Relaxed structures from a DFT study of these cases:
- MoOCl4 adsorbed on amorphous WO3 with 4.1 OH per nm² (a model of tungsten's native oxide)
- the reaction MoOCl4 → MoOCl3* + Cl* on amorphous WO3 with 4.1 OH per nm² (a model of tungsten's native oxide)
- the reaction O-H* + MoOCl4 → O-MoOCl3* + HCl on amorphous WO3 with 4.1 OH per nm² (a model of tungsten's native oxide)
- the reaction O-H* + MoOCl4 → O-MoCl4(OH)* on amorphous WO3 with 4.1 OH per nm² (a model of tungsten's native oxide)

They can include metastable forms and reference structures, such as a clean host or a free molecule. Learned potentials proposed many of the starting structures, and made any amorphous part.

A slab (Cl4H6MoO76W24), relaxed in r2SCAN+rVV10 with the first 41 atoms held:
111
Lattice="13 0 0 -6.5 11.2583 0 0 0 30" pbc="T T F"
O 9.265 6.312 6
O 4.03 7.802 6.834
O 5.082 1.396 6.901
O 6.802 7.093 6.996
W 8.525 6.497 7.505
O 9.619 2.319 7.848
W 5.19 7.299 7.954
O -4.59 11.031 8.09
O 8.461 4.839 8.161
O -3.351 7.589 8.39
W 5.209 1.922 8.495
O -0.436 8.037 8.542
O 4.078 3.421 8.591
O 6.772 2.964 8.651
O 0 2.267 8.779
O 4.562 5.848 8.786
O 1.914 5.646 9.039
W 8.707 3.062 9.056
O 5.324 8.605 9.173
O 6.236 0.538 9.312
O -2.498 9.728 9.434
O 3.776 1.086 9.534
O 7.17 6.813 9.628
W -1.751 8.041 9.59
W 3.144 4.679 9.686
W -3.952 10.958 9.659
O -5.116 9.355 10.006
O -2.032 6.262 10.066
O 8.383 1.628 10.191
O 9.856 3.882 10.182
O 2.038 3.284 10.321
W 0.402 2.379 10.408
O 1.269 0.734 10.642
W 6.707 8.163 10.662
O -0.513 4.042 10.75
W 7.045 0.512 11.014
O 11.819 1.503 11.228
O 2.555 7.682 11.188
O 1.342 10.29 11.179
O 3.686 5.254 11.292
O -0.996 8.367 11.286
O 5.69 9.831 11.319
W -1.933 4.932 11.452
O 5.278 7.293 11.639
O 5.368 0.184 11.733
O -3.505 10.401 11.77
O 9.23 5.736 12.027
O 7.747 7.894 12.206
W 5.129 11.235 12.225
O -1.015 6.109 12.445
W 3.578 7.041 12.369
O 7.243 1.656 12.508
O 3.246 1.696 12.616
O 3.477 10.966 12.719
O 10.61 3.742 12.776
W 3.887 0.154 12.929
O 0.638 2.831 12.856
W -0.72 8.163 13.183
W 8.737 6.802 13.36
O -2.725 7.689 13.443
O 0.994 8.669 13.365
O 2.376 6.002 13.467
O 3.581 8.449 13.572
O -1.389 9.701 13.649
O 6.126 11.216 13.675
O 4.657 5.851 14.112
O 7.252 5.883 14.061
O 5.302 0.933 14.227
W 6.79 1.914 14.331
O 6.073 3.501 14.329
O 8.612 2.89 14.367
O 1.425 11.245 14.42
W 0.718 3.259 14.537
W 2.407 9.777 14.453
O -3.756 10.905 14.482
O 9.681 5.457 14.648
O 10.939 1.775 14.668
O 2.597 3.506 14.712
W 10.15 3.711 14.713
O -0.91 4.08 14.771
O -0.581 7.177 14.84
O 8.184 8.233 14.861
W 3.091 5.31 15.109
H -1.4 6.71 15.068
O 3.975 10.468 15.34
H 0.484 5.802 15.424
O 0.427 1.785 15.491
O 1.109 5.05 15.543
W 6.092 5.467 15.483
W -4.657 9.828 15.61
W 11.759 0.514 15.664
O 1.822 8.997 15.866
O 6.727 10.489 16.118
O 7.07 1.793 16.214
O 4.444 4.665 16.191
O 2.886 6.751 16.204
H 2.301 7.558 16.227
O 6.099 6.949 16.304
O 10.167 3.515 16.555
O 7.165 4.487 16.624
H 6.879 0.968 16.694
H 7.229 3.507 16.68
O -3.694 9.636 17.029
H 10.521 2.779 17.091
O 11.349 1.063 17.229
Cl 3.536 1.357 17.169
Cl -0.741 10.308 17.174
Mo -2.476 10.886 18.655
Cl -4.579 11.11 19.523
Cl -2.273 8.799 19.558
O 4.903 0.502 19.747

A slab (Cl4H6MoO76W24), relaxed in r2SCAN+rVV10 with the first 41 atoms held:
111
Lattice="13 0 0 -6.5 11.2583 0 0 0 30" pbc="T T F"
O 9.265 6.312 6
O 4.03 7.802 6.834
O 5.082 1.396 6.901
O 6.802 7.093 6.996
W 8.525 6.497 7.505
O 9.619 2.319 7.848
W 5.19 7.299 7.954
O -4.59 11.031 8.09
O 8.461 4.839 8.161
O -3.351 7.589 8.39
W 5.209 1.922 8.495
O -0.436 8.037 8.542
O 4.078 3.421 8.591
O 6.772 2.964 8.651
O 0 2.267 8.779
O 4.562 5.848 8.786
O 1.914 5.646 9.039
W 8.707 3.062 9.056
O 5.324 8.605 9.173
O 6.236 0.538 9.312
O -2.498 9.728 9.434
O 3.776 1.086 9.534
O 7.17 6.813 9.628
W -1.751 8.041 9.59
W 3.144 4.679 9.686
W -3.952 10.958 9.659
O -5.116 9.355 10.006
O -2.032 6.262 10.066
O 8.383 1.628 10.191
O 9.856 3.882 10.182
O 2.038 3.284 10.321
W 0.402 2.379 10.408
O 1.269 0.734 10.642
W 6.707 8.163 10.662
O -0.513 4.042 10.75
W 7.045 0.512 11.014
O 11.819 1.503 11.228
O 2.555 7.682 11.188
O 1.342 10.29 11.179
O 3.686 5.254 11.292
O -0.996 8.367 11.286
O 5.684 9.839 11.315
W -1.927 4.938 11.452
O 5.273 7.306 11.648
O 5.371 0.195 11.737
O -3.5 10.403 11.779
O 9.248 5.734 12.026
O 7.757 7.886 12.191
W 5.118 11.235 12.229
O -0.997 6.109 12.437
W 3.575 7.039 12.371
O 7.272 1.641 12.522
O 3.24 1.697 12.623
O 0.629 2.821 12.844
O 10.638 3.738 12.777
O 3.473 10.941 12.751
W 3.881 0.158 12.947
W -0.71 8.17 13.18
O 2.367 5.982 13.445
W 8.753 6.81 13.359
O -2.701 7.691 13.415
O 1.007 8.689 13.411
O 3.558 8.433 13.604
O -1.378 9.706 13.645
O 6.132 11.204 13.666
O 7.258 5.876 14.025
O 4.66 5.833 14.065
O 5.306 0.936 14.227
W 6.79 1.924 14.324
O 8.63 2.897 14.329
O 6.07 3.506 14.302
W 0.724 3.243 14.524
W 2.412 9.778 14.493
O -3.708 10.919 14.526
O 1.45 11.253 14.469
O 9.695 5.458 14.641
O 10.959 1.762 14.657
O 2.611 3.482 14.671
W 10.16 3.708 14.697
O -0.891 4.075 14.783
O -0.581 7.174 14.823
O 8.208 8.203 14.827
H -1.387 6.679 15.04
W 3.107 5.276 15.069
W 6.1 5.491 15.447
O 3.975 10.461 15.364
O 0.458 1.764 15.476
H 0.513 5.757 15.494
O 1.143 5.009 15.567
W -4.657 9.803 15.606
W 11.784 0.505 15.662
O 1.816 9.033 15.957
O 2.918 6.744 16.132
O 6.714 10.474 16.11
O 7.067 1.899 16.2
O 4.463 4.66 16.159
O 6.077 6.983 16.248
H 2.288 7.5 16.191
O 10.163 3.494 16.541
H 7.262 3.551 16.611
O 7.187 4.537 16.589
H 7.547 1.227 16.727
O -3.76 9.577 17.026
Cl -0.716 10.281 17.003
H 10.565 2.782 17.075
O 11.406 1.091 17.221
Cl 0.074 7.246 17.919
Cl 8.601 0.116 18.086
Mo 0.904 9.347 18.306
Cl 2.948 8.447 18.794
O 0.29 9.61 19.814

A slab (Cl4H6MoO76W24), relaxed in r2SCAN+rVV10 with the first 41 atoms held:
111
Lattice="13 0 0 -6.5 11.2583 0 0 0 30" pbc="T T F"
O 9.265 6.312 6
O 4.03 7.802 6.834
O 5.082 1.396 6.901
O 6.802 7.093 6.996
W 8.525 6.497 7.505
O 9.619 2.319 7.848
W 5.19 7.299 7.954
O -4.59 11.031 8.09
O 8.461 4.839 8.161
O -3.351 7.589 8.39
W 5.209 1.922 8.495
O -0.436 8.037 8.542
O 4.078 3.421 8.591
O 6.772 2.964 8.651
O 0 2.267 8.779
O 4.562 5.848 8.786
O 1.914 5.646 9.039
W 8.707 3.062 9.056
O 5.324 8.605 9.173
O 6.236 0.538 9.312
O -2.498 9.728 9.434
O 3.776 1.086 9.534
O 7.17 6.813 9.628
W -1.751 8.041 9.59
W 3.144 4.679 9.686
W -3.952 10.958 9.659
O -5.116 9.355 10.006
O -2.032 6.262 10.066
O 8.383 1.628 10.191
O 9.856 3.882 10.182
O 2.038 3.284 10.321
W 0.402 2.379 10.408
O 1.269 0.734 10.642
W 6.707 8.163 10.662
O -0.513 4.042 10.75
W 7.045 0.512 11.014
O 11.819 1.503 11.228
O 2.555 7.682 11.188
O 1.342 10.29 11.179
O 3.686 5.254 11.292
O -0.996 8.367 11.286
O 5.684 9.825 11.315
W -1.933 4.933 11.453
O 5.283 7.286 11.64
O 5.367 0.198 11.732
O -3.494 10.385 11.759
O 9.241 5.758 12.046
O 7.755 7.898 12.2
W 5.121 11.232 12.216
O -1.013 6.111 12.445
W 3.582 7.04 12.366
O 7.255 1.653 12.515
O 3.211 1.657 12.661
O 3.471 10.966 12.717
O 0.651 2.848 12.841
O 10.609 3.747 12.781
W 3.888 0.123 12.939
W -0.697 8.152 13.179
W 8.744 6.831 13.372
O 1.017 8.65 13.359
O 2.395 5.997 13.47
O -2.713 7.704 13.486
O 3.595 8.448 13.568
O -1.344 9.702 13.632
O 6.118 11.226 13.663
O 4.673 5.851 14.129
O 7.272 5.923 14.101
O 5.305 0.937 14.222
W 6.795 1.908 14.333
O 6.095 3.503 14.345
O 8.62 2.892 14.382
O 1.429 11.237 14.43
W 0.732 3.253 14.526
W 2.419 9.772 14.454
O -3.691 10.798 14.487
O 10.93 1.766 14.693
O 2.611 3.498 14.72
W 10.155 3.718 14.723
O 9.69 5.462 14.66
O -0.901 4.06 14.771
O -0.556 7.17 14.841
O 8.16 8.371 14.801
W 3.104 5.302 15.116
H -1.383 6.725 15.082
O 3.985 10.457 15.335
H 0.493 5.8 15.402
O 0.431 1.764 15.455
O 1.115 5.046 15.528
W 6.101 5.475 15.507
W 11.78 0.501 15.647
W -4.579 9.851 15.741
O 1.835 8.986 15.864
O 6.742 10.414 16.08
O 7.06 1.777 16.224
O 4.455 4.662 16.205
O 2.889 6.738 16.215
H 2.306 7.547 16.228
O 6.104 6.949 16.341
O 10.182 3.522 16.568
O 7.176 4.488 16.642
H 6.948 0.94 16.694
H 7.244 3.51 16.692
Cl -0.963 10.047 16.954
H 10.555 2.795 17.099
O -3.68 8.961 17.076
Cl 2.683 0.512 17.235
O 11.409 1.024 17.231
Mo -2.622 9.693 18.572
O -1.968 8.301 19.192
Cl -4.565 9.709 19.773
Cl 4.816 0.033 19.874

A slab (Cl4H6MoO76W24), relaxed in r2SCAN+rVV10 with the first 41 atoms held:
111
Lattice="13 0 0 -6.5 11.2583 0 0 0 30" pbc="T T F"
O 9.265 6.312 6
O 4.03 7.802 6.834
O 5.082 1.396 6.901
O 6.802 7.093 6.996
W 8.525 6.497 7.505
O 9.619 2.319 7.848
W 5.19 7.299 7.954
O -4.59 11.031 8.09
O 8.461 4.839 8.161
O -3.351 7.589 8.39
W 5.209 1.922 8.495
O -0.436 8.037 8.542
O 4.078 3.421 8.591
O 6.772 2.964 8.651
O 0 2.267 8.779
O 4.562 5.848 8.786
O 1.914 5.646 9.039
W 8.707 3.062 9.056
O 5.324 8.605 9.173
O 6.236 0.538 9.312
O -2.498 9.728 9.434
O 3.776 1.086 9.534
O 7.17 6.813 9.628
W -1.751 8.041 9.59
W 3.144 4.679 9.686
W -3.952 10.958 9.659
O -5.116 9.355 10.006
O -2.032 6.262 10.066
O 8.383 1.628 10.191
O 9.856 3.882 10.182
O 2.038 3.284 10.321
W 0.402 2.379 10.408
O 1.269 0.734 10.642
W 6.707 8.163 10.662
O -0.513 4.042 10.75
W 7.045 0.512 11.014
O 11.819 1.503 11.228
O 2.555 7.682 11.188
O 1.342 10.29 11.179
O 3.686 5.254 11.292
O -0.996 8.367 11.286
O 5.692 9.834 11.316
W -1.932 4.937 11.454
O 5.279 7.295 11.642
O 5.38 0.195 11.751
O -3.497 10.403 11.779
O 9.249 5.74 12.026
O 7.761 7.887 12.189
W 5.138 11.236 12.227
O -1 6.107 12.443
W 3.579 7.037 12.367
O 7.251 1.69 12.507
O 3.245 1.685 12.657
O 3.485 10.961 12.721
O 10.619 3.74 12.778
O 0.646 2.834 12.853
W 3.88 0.138 12.962
W -0.706 8.157 13.179
W 8.743 6.806 13.364
O -2.705 7.676 13.449
O 1.006 8.678 13.361
O 2.374 6.009 13.47
O 3.591 8.448 13.573
O -1.378 9.695 13.636
O 6.145 11.212 13.669
O 7.245 5.867 14.019
O 4.658 5.834 14.088
O 5.324 0.92 14.233
W 6.811 1.89 14.315
O 7.954 0.007 14.422
O 8.634 2.856 14.38
O 6.079 3.467 14.392
W 2.429 9.781 14.443
W 0.731 3.26 14.534
O -3.693 10.895 14.54
O 9.671 5.44 14.643
O 10.969 1.771 14.652
O 2.611 3.508 14.715
W 10.166 3.702 14.708
O -0.898 4.08 14.776
O -0.558 7.181 14.844
O 8.182 8.206 14.822
W 3.1 5.312 15.108
H -1.381 6.73 15.088
O 3.984 10.474 15.339
H 0.496 5.8 15.426
O 0.452 1.784 15.491
O 1.12 5.048 15.547
W 6.101 5.49 15.461
W -4.668 9.795 15.619
W 11.78 0.51 15.666
O 1.849 8.998 15.855
O 6.711 10.488 16.122
O 4.463 4.694 16.194
O 2.894 6.756 16.198
O 6.099 6.988 16.249
H 2.31 7.564 16.222
O 7.117 1.752 16.258
H 7.93 1.296 16.528
O 10.177 3.499 16.554
O 7.218 4.555 16.598
H 7.304 3.582 16.662
Cl -0.781 10.191 16.76
O -3.794 9.536 17.046
H 10.585 2.793 17.093
O 11.354 1.08 17.221
Cl 4.006 1.609 17.156
Mo 5.796 0.664 18.243
Cl 8.042 0.115 18.591
Cl 6.277 2.734 19.121
O -1.417 11.215 19.552

A slab (Cl4H6MoO76W24), relaxed in r2SCAN+rVV10 with the first 41 atoms held:
111
Lattice="13 0 0 -6.5 11.2583 0 0 0 30" pbc="T T F"
O 9.265 6.312 6
O 4.03 7.802 6.834
O 5.082 1.396 6.901
O 6.802 7.093 6.996
W 8.525 6.497 7.505
O 9.619 2.319 7.848
W 5.19 7.299 7.954
O -4.59 11.031 8.09
O 8.461 4.839 8.161
O -3.351 7.589 8.39
W 5.209 1.922 8.495
O -0.436 8.037 8.542
O 4.078 3.421 8.591
O 6.772 2.964 8.651
O 0 2.267 8.779
O 4.562 5.848 8.786
O 1.914 5.646 9.039
W 8.707 3.062 9.056
O 5.324 8.605 9.173
O 6.236 0.538 9.312
O -2.498 9.728 9.434
O 3.776 1.086 9.534
O 7.17 6.813 9.628
W -1.751 8.041 9.59
W 3.144 4.679 9.686
W -3.952 10.958 9.659
O -5.116 9.355 10.006
O -2.032 6.262 10.066
O 8.383 1.628 10.191
O 9.856 3.882 10.182
O 2.038 3.284 10.321
W 0.402 2.379 10.408
O 1.269 0.734 10.642
W 6.707 8.163 10.662
O -0.513 4.042 10.75
W 7.045 0.512 11.014
O 11.819 1.503 11.228
O 2.555 7.682 11.188
O 1.342 10.29 11.179
O 3.686 5.254 11.292
O -0.996 8.367 11.286
O 5.689 9.829 11.32
W -1.932 4.934 11.456
O 5.283 7.287 11.645
O 5.373 0.183 11.739
O -3.503 10.41 11.775
O 9.243 5.729 12.037
O 7.755 7.877 12.191
W 5.131 11.234 12.228
O -1.003 6.11 12.442
W 3.583 7.04 12.362
O 7.243 1.662 12.514
O 3.252 1.705 12.634
O 3.481 10.957 12.724
O 10.64 3.741 12.784
W 3.881 0.157 12.947
O 0.644 2.856 12.872
W -0.718 8.161 13.175
W 8.737 6.8 13.373
O -2.714 7.674 13.446
O 0.998 8.664 13.367
O 2.41 5.994 13.461
O 3.586 8.441 13.58
O -1.388 9.694 13.647
O 6.132 11.21 13.673
O 4.662 5.821 14.14
O 7.241 5.87 14.056
O 5.312 0.909 14.233
W 6.806 1.882 14.333
O 8.62 2.883 14.319
O 6.077 3.463 14.409
O 1.446 11.249 14.432
W 2.423 9.767 14.46
O -3.723 10.922 14.511
W 0.718 3.265 14.553
O 10.939 1.757 14.668
W 10.145 3.697 14.71
O 9.673 5.444 14.652
O 2.602 3.497 14.774
O -0.922 4.047 14.823
O -0.571 7.169 14.84
O 8.18 8.214 14.824
W 3.095 5.302 15.123
H -1.397 6.726 15.089
H 0.468 5.888 15.208
O 3.979 10.456 15.346
O 1.086 5.127 15.382
O 0.427 1.773 15.492
W 6.108 5.462 15.499
W -4.662 9.811 15.606
W 11.773 0.507 15.674
O 1.823 8.991 15.87
O 6.715 10.485 16.132
O 7.14 1.775 16.219
O 4.459 4.66 16.242
O 2.884 6.729 16.237
O 6.109 6.947 16.314
H 2.292 7.529 16.251
H 7.557 1.007 16.622
O 10.114 3.477 16.554
O 7.235 4.515 16.615
H 7.354 3.542 16.66
O -3.734 9.575 17.004
H 10.53 2.768 17.082
O 11.338 1.063 17.232
Cl 3.844 1.576 17.225
Cl 1.732 3.785 18.051
Mo 3.83 3.183 18.848
Cl 6.092 2.898 19.054
Cl 4.119 5.373 19.395
O 3.344 2.428 20.23

A slab (Cl4H6MoO76W24), relaxed in r2SCAN+rVV10 with the first 41 atoms held:
111
Lattice="13 0 0 -6.5 11.2583 0 0 0 30" pbc="T T F"
O 9.265 6.312 6
O 4.03 7.802 6.834
O 5.082 1.396 6.901
O 6.802 7.093 6.996
W 8.525 6.497 7.505
O 9.619 2.319 7.848
W 5.19 7.299 7.954
O -4.59 11.031 8.09
O 8.461 4.839 8.161
O -3.351 7.589 8.39
W 5.209 1.922 8.495
O -0.436 8.037 8.541
O 4.078 3.421 8.591
O 6.772 2.964 8.651
O 0 2.267 8.779
O 4.562 5.848 8.786
O 1.914 5.646 9.039
W 8.707 3.062 9.056
O 5.324 8.605 9.173
O 6.236 0.538 9.312
O -2.498 9.728 9.434
O 3.776 1.086 9.534
O 7.17 6.813 9.628
W -1.751 8.041 9.59
W 3.144 4.679 9.686
W -3.952 10.958 9.659
O -5.116 9.355 10.006
O -2.032 6.262 10.066
O 8.383 1.628 10.191
O 9.856 3.882 10.182
O 2.038 3.284 10.321
W 0.402 2.379 10.408
O 1.269 0.734 10.642
W 6.707 8.163 10.662
O -0.513 4.042 10.75
W 7.045 0.512 11.014
O 11.819 1.503 11.228
O 2.555 7.682 11.188
O 1.342 10.29 11.179
O 3.686 5.254 11.291
O -0.996 8.367 11.286
O 5.682 9.819 11.314
W -1.927 4.932 11.452
O 5.284 7.285 11.638
O 5.372 0.205 11.743
O -3.49 10.397 11.753
O 9.231 5.734 12.026
O 7.752 7.902 12.214
W 5.115 11.231 12.207
O -1.007 6.108 12.444
W 3.581 7.041 12.367
O 7.266 1.646 12.525
O 3.225 1.671 12.659
O 3.468 10.969 12.724
O 0.653 2.848 12.828
O 10.619 3.742 12.779
W 3.872 0.128 12.953
W -0.694 8.166 13.177
W 8.754 6.809 13.35
O -2.713 7.699 13.443
O 1.018 8.673 13.372
O 2.386 6.007 13.468
O 3.595 8.45 13.571
O -1.357 9.709 13.623
O 6.12 11.253 13.641
O 4.671 5.847 14.111
O 7.27 5.915 14.081
O 5.305 0.926 14.243
W 6.798 1.901 14.336
O 6.1 3.497 14.345
O 8.635 2.892 14.377
O -3.789 10.813 14.447
W 0.74 3.271 14.51
W 2.44 9.783 14.468
O 1.457 11.253 14.454
O 9.697 5.462 14.647
O 10.956 1.775 14.719
O 2.62 3.515 14.699
W 10.166 3.716 14.718
O -0.89 4.079 14.759
O -0.566 7.193 14.843
O -4.775 8.295 14.879
W 3.11 5.312 15.111
H -1.396 6.759 15.094
O 4.028 10.451 15.335
H 0.499 5.803 15.425
O 0.464 1.796 15.46
O 1.126 5.052 15.539
W 6.104 5.475 15.491
W 11.83 0.498 15.639
W -4.477 9.767 15.78
O 1.847 9.001 15.879
O 6.885 10.502 15.985
O -2.496 9.334 16.133
O 7.083 1.804 16.224
O 4.459 4.662 16.195
O 2.903 6.751 16.209
H 2.322 7.562 16.232
O 6.08 6.956 16.308
O 10.196 3.536 16.569
O 7.189 4.508 16.633
H 7.091 0.958 16.696
H 7.274 3.53 16.678
H 10.579 2.819 17.102
O 11.482 0.986 17.238
Cl 3.077 0.416 17.279
O -0.362 10.613 17.325
Mo -1.77 9.8 17.709
Cl -4.589 8.732 17.918
Cl -1.041 7.739 18.278
Cl -2.147 10.438 19.864

A slab (Cl3H5MoO76W24), relaxed in r2SCAN+rVV10 with the first 41 atoms held:
109
Lattice="13 0 0 -6.5 11.2583 0 0 0 30" pbc="T T F"
O 9.265 6.312 6
O 4.03 7.802 6.834
O 5.082 1.396 6.901
O 6.802 7.093 6.996
W 8.525 6.497 7.505
O 9.619 2.319 7.848
W 5.19 7.299 7.954
O -4.59 11.031 8.09
O 8.461 4.839 8.161
O -3.351 7.589 8.39
W 5.209 1.922 8.495
O -0.436 8.037 8.542
O 4.078 3.421 8.591
O 6.772 2.964 8.651
O 0 2.267 8.779
O 4.562 5.848 8.786
O 1.914 5.646 9.039
W 8.707 3.062 9.056
O 5.324 8.605 9.173
O 6.236 0.538 9.312
O -2.498 9.728 9.434
O 3.776 1.086 9.534
O 7.17 6.813 9.628
W -1.751 8.041 9.59
W 3.144 4.679 9.686
W -3.952 10.958 9.659
O -5.116 9.355 10.006
O -2.032 6.262 10.066
O 8.383 1.628 10.191
O 9.856 3.882 10.182
O 2.038 3.284 10.321
W 0.402 2.379 10.408
O 1.269 0.734 10.642
W 6.707 8.163 10.662
O -0.513 4.042 10.75
W 7.045 0.512 11.014
O 11.819 1.503 11.228
O 2.555 7.682 11.188
O 1.342 10.29 11.179
O 3.686 5.254 11.292
O -0.996 8.367 11.286
O 5.681 9.846 11.314
W -1.938 4.917 11.471
O 5.273 7.305 11.644
O 5.369 0.183 11.732
O -3.505 10.406 11.773
O 9.226 5.73 12.026
O 7.746 7.875 12.197
W 5.114 11.24 12.218
W 3.578 7.045 12.369
O 7.239 1.67 12.501
O -1.009 6.112 12.45
O 3.233 1.703 12.621
O 3.465 10.97 12.696
O 10.627 3.75 12.777
W 3.879 0.164 12.938
O 0.624 2.856 12.857
W -0.75 8.142 13.171
O 2.358 6.01 13.448
W 8.737 6.778 13.375
O -2.712 7.669 13.43
O 0.987 8.671 13.391
O 3.569 8.46 13.58
O -1.398 9.687 13.635
O 6.106 11.186 13.696
O 7.221 5.876 14.031
O 4.629 5.865 14.096
O 5.3 0.925 14.211
W 6.776 1.935 14.309
O 8.606 2.873 14.328
O 6.03 3.506 14.313
O 7.939 0.011 14.427
W 2.333 9.747 14.435
W 0.697 3.265 14.54
O -3.721 10.918 14.509
O 10.939 1.723 14.642
O 2.578 3.514 14.738
O 9.65 5.453 14.672
W 10.119 3.691 14.794
O -0.947 4.045 14.81
O -0.589 7.172 14.849
O 8.208 8.2 14.838
W 3.064 5.323 15.094
H -1.405 6.708 15.09
H 0.452 5.847 15.332
O 3.978 10.46 15.346
O 0.44 1.75 15.441
O 1.076 5.092 15.475
W 6.071 5.492 15.466
W 11.781 0.452 15.572
W -4.643 9.8 15.606
O 1.797 9.045 15.902
O 6.718 10.469 16.109
O 7.02 1.87 16.193
O 4.425 4.696 16.181
O 2.86 6.763 16.199
H 2.253 7.543 16.248
O 6.087 6.979 16.277
O 10.103 3.373 16.544
H 7.194 3.522 16.601
O 7.15 4.511 16.598
H 7.652 1.333 16.698
O -3.725 9.591 17.015
O 11.451 1.094 17.209
Cl -0.308 3.673 17.985
Cl 8.887 1.118 18.438
Mo 10.768 2.519 18.481
Cl 9.627 4.255 19.345
O 11.365 1.855 19.878

A slab (Cl4H6MoO76W24), relaxed in r2SCAN+rVV10 with the first 41 atoms held:
111
Lattice="13 0 0 -6.5 11.2583 0 0 0 30" pbc="T T F"
O 9.265 6.312 6
O 4.03 7.802 6.834
O 5.083 1.396 6.901
O 6.802 7.093 6.995
W 8.525 6.497 7.505
O 9.619 2.319 7.848
W 5.19 7.299 7.954
O -4.59 11.031 8.09
O 8.461 4.839 8.161
O -3.351 7.589 8.39
W 5.209 1.922 8.495
O -0.436 8.037 8.541
O 4.078 3.421 8.591
O 6.772 2.964 8.651
O 0 2.267 8.779
O 4.562 5.848 8.786
O 1.914 5.646 9.039
W 8.707 3.062 9.056
O 5.324 8.605 9.173
O 6.236 0.538 9.312
O -2.498 9.727 9.434
O 3.776 1.086 9.534
O 7.17 6.813 9.628
W -1.751 8.041 9.59
W 3.143 4.679 9.686
W -3.952 10.958 9.659
O -5.116 9.355 10.006
O -2.032 6.262 10.066
O 8.383 1.628 10.191
O 9.856 3.882 10.182
O 2.038 3.284 10.321
W 0.402 2.379 10.408
O 1.269 0.734 10.642
W 6.707 8.163 10.662
O -0.513 4.042 10.75
W 7.045 0.512 11.014
O 11.819 1.503 11.228
O 2.555 7.682 11.188
O 1.342 10.29 11.179
O 3.686 5.254 11.291
O -0.996 8.367 11.286
O 5.669 9.822 11.316
W -1.929 4.936 11.467
O 5.244 7.295 11.635
O 5.39 0.179 11.764
O -3.486 10.379 11.778
O 9.238 5.739 11.958
O 7.705 7.841 12.202
W 5.101 11.235 12.206
O -0.988 6.118 12.432
W 3.571 7.046 12.373
O 7.275 1.66 12.542
O 3.251 1.652 12.656
O 3.439 10.997 12.712
O 10.64 3.769 12.798
O 0.539 2.687 12.866
W 3.887 0.107 12.963
W -0.672 8.194 13.158
W 8.825 6.78 13.349
O -2.705 7.742 13.282
O 1.042 8.811 13.289
O 2.308 6.079 13.542
O 3.594 8.469 13.566
O -1.354 9.701 13.719
O 6.086 11.239 13.653
O 7.241 5.795 13.992
O 4.605 5.899 14.091
O 5.33 0.929 14.251
W 6.845 1.84 14.354
O 6.13 3.456 14.448
O 2.524 3.582 14.394
W 2.406 9.803 14.408
O 7.961 0.068 14.499
O 8.674 2.881 14.456
W 0.696 3.16 14.534
O 9.691 5.496 14.534
O -3.697 10.864 14.528
O -0.499 7.187 14.72
O 11.019 1.865 14.837
W 10.207 3.706 14.786
O -0.797 4.198 14.762
H -0.777 6.256 14.768
O 8.252 8.122 14.847
W 2.972 5.293 15.13
W 6.017 5.425 15.276
O 3.982 10.486 15.288
O 0.507 1.687 15.519
W -4.623 9.731 15.613
W 11.811 0.452 15.715
O 1.828 9.01 15.818
O 1.304 4.615 16.021
O 4.37 4.621 16.1
O 6.729 10.38 16.062
O 2.728 6.729 16.216
H 2.188 7.573 16.192
O 7.087 1.811 16.29
O 6.184 6.785 16.28
O 10.186 3.857 16.56
H 0.696 5.127 16.581
H 7.636 1.155 16.733
H 7.172 3.356 16.674
O 7.094 4.362 16.668
O -3.734 9.543 17.043
O 11.421 0.776 17.325
H 7.687 4.803 17.339
Cl -1.454 6.385 17.47
O 8.892 5.355 18.212
Cl -0.509 3.471 18.369
Mo -2.593 4.631 18.509
Cl 9.465 2.628 19.161
Cl -2.208 5.376 20.589
